Trigonal Pb2Sb2S3Po2 from first principles

Pb2Sb2S3Po2 was derived from Pb2Bi2S3Po2 (P-3m1; itself a constructed crystal) by replacing Bi by Sb.

Method
Our DFT code relaxed the cell in r2SCAN+rVV10, with our DFT code's soft PAW datasets, plane waves to 600 eV, Gaussian smearing of 0.1 eV. That geometry also served for the hybrid HSE06 (our DFT code) and the hybrid HISS (our DFT code). A copy was also relaxed with rVV10 (our DFT code).

Computing times, on virtual CPUs of a shared AMD EPYC server
Method | k-points | One run
r2SCAN+rVV10 (our DFT code) | 9×9×2 | 42 s on 2 CPUs
r2SCAN+rVV10 (VASP) | 9×9×2 | not given
rVV10 (our DFT code) | 9×9×2 | 72 s on 1 CPU
mBEEF (VASP) | 9×9×2 | not given
r2SCAN+rVV10 (our DFT code, second run) | 9×9×2 | 40 s on 1 CPU
HISS (our DFT code) | 5×5×1 | 72 s on 2 CPUs
HSE06 (our DFT code) | 9×9×2 | 59 s on 12 CPUs
One run is the wall time to compute the 9-atom cell from scratch, at fixed geometry with those k-points, plus any analysis of its bands, orbitals and charges, which differs between methods.

Spin-orbit coupling is left out of the properties listed below, though the crystal holds Pb and Sb. The formation energy's elemental references include the S8 molecule. Spin-orbit coupling splits the 6p bands of Po by 2 eV or more, so the gaps, masses and densities of states of a method without it are rough. HISS is a doubly range-separated hybrid on PBE, with exact exchange only at middle range.

Properties
Property | Method and value
Band gap (eV) | r2SCAN+rVV10 gives 0.17, HSE06 gives 0.33, rVV10 gives 0.04, HISS gives 0.49
Formation energy (eV/atom) | r2SCAN+rVV10 gives −0.401, rVV10 gives −0.391
Volume per atom (Å³) | r2SCAN+rVV10 gives 28.90, rVV10 gives 30.17
Harmonic-mean electron mass (m_e) | HSE06 gives 0.080
Harmonic-mean hole mass (m_e) | HSE06 gives 0.10

The r2SCAN+rVV10 gap is so narrow that the bands may be crossed or inverted.

Structure
The crystal is trigonal (P-3m1). Its primitive cell in extended XYZ format, in Å:
9
Lattice="4.2195 0 0 -2.1097 3.6542 0 0 0 16.8678" pbc="T T T"
S 0 0 0
S 0 2.436 13.477
S 2.11 1.218 3.391
Pb 0 2.436 1.705
Pb 2.11 1.218 15.163
Sb 0 0 5.04
Sb 0 0 11.827
Po 0 2.436 6.863
Po 2.11 1.218 10.005

Po has 3 Sb at 3.04 Å; Pb has 6 S at 2.96 to 2.97 Å.